Relaxed structures: Mg2AgAlS4

In Mg2AgAlS4, a fraction x of the Mg atoms was replaced by Ca. Every composition used one cell of 8 atoms with 2 of these sites, and the atoms and the lattice relaxed.

Mg2AgAlS4 (I-42m), relaxed in r2SCAN+D3(BJ) (our DFT code):
{"group": "I-42m", "cell": {"a": 5.691, "c": 10.681}, "sites": [["Ag", "2a", 0, 0, 0], ["Al", "2b", 0, 0, 0.5], ["Mg", "4d", 0, 0.5, 0.25], ["S", "8i", 0.2269, 0.2269, 0.6229]]}

Mg2AgAlS4 (I-42m), relaxed in LDA (CP2K):
{"group": "I-42m", "cell": {"a": 5.636, "c": 10.72}, "sites": [["Ag", "2a", 0, 0, 0], ["Al", "2b", 0, 0, 0.5], ["Mg", "4d", 0, 0.5, 0.25], ["S", "8i", 0.2302, 0.2302, 0.6201]]}

CaMgAgAlS4 (I-4), relaxed in PBEsol (our DFT code):
{"group": "I-4", "cell": {"a": 5.844, "c": 10.905}, "sites": [["Ag", "2a", 0, 0, 0], ["Al", "2b", 0, 0, 0.5], ["Ca", "2d", 0, 0.5, 0.75], ["Mg", "2c", 0, 0.5, 0.25], ["S", "8g", 0.2104, 0.7534, 0.3864]]}

CaMgAgAlS4 (I-4), relaxed in r2SCAN+D3(BJ) (our DFT code):
{"group": "I-4", "cell": {"a": 5.916, "c": 10.696}, "sites": [["Ag", "2a", 0, 0, 0], ["Al", "2b", 0, 0, 0.5], ["Ca", "2d", 0, 0.5, 0.75], ["Mg", "2c", 0, 0.5, 0.25], ["S", "8g", 0.2059, 0.7557, 0.3853]]}

CaMgAgAlS4 (I-4), relaxed in LDA (CP2K):
{"group": "I-4", "cell": {"a": 5.806, "c": 10.841}, "sites": [["Ag", "2a", 0, 0, 0], ["Al", "2b", 0, 0, 0.5], ["Ca", "2d", 0, 0.5, 0.75], ["Mg", "2c", 0, 0.5, 0.25], ["S", "8g", 0.212, 0.7542, 0.3874]]}

Ca2AgAlS4 (I-42m), relaxed in PBEsol (our DFT code):
{"group": "I-42m", "cell": {"a": 5.915, "c": 11.511}, "sites": [["Ag", "2a", 0, 0, 0], ["Al", "2b", 0, 0, 0.5], ["Ca", "4d", 0, 0.5, 0.25], ["S", "8i", 0.2276, 0.2276, 0.6069]]}

Ca2AgAlS4 (I-42m), relaxed in r2SCAN+D3(BJ) (our DFT code):
{"group": "I-42m", "cell": {"a": 5.983, "c": 11.412}, "sites": [["Ag", "2a", 0, 0, 0], ["Al", "2b", 0, 0, 0.5], ["Ca", "4d", 0, 0.5, 0.25], ["S", "8i", 0.224, 0.224, 0.6075]]}
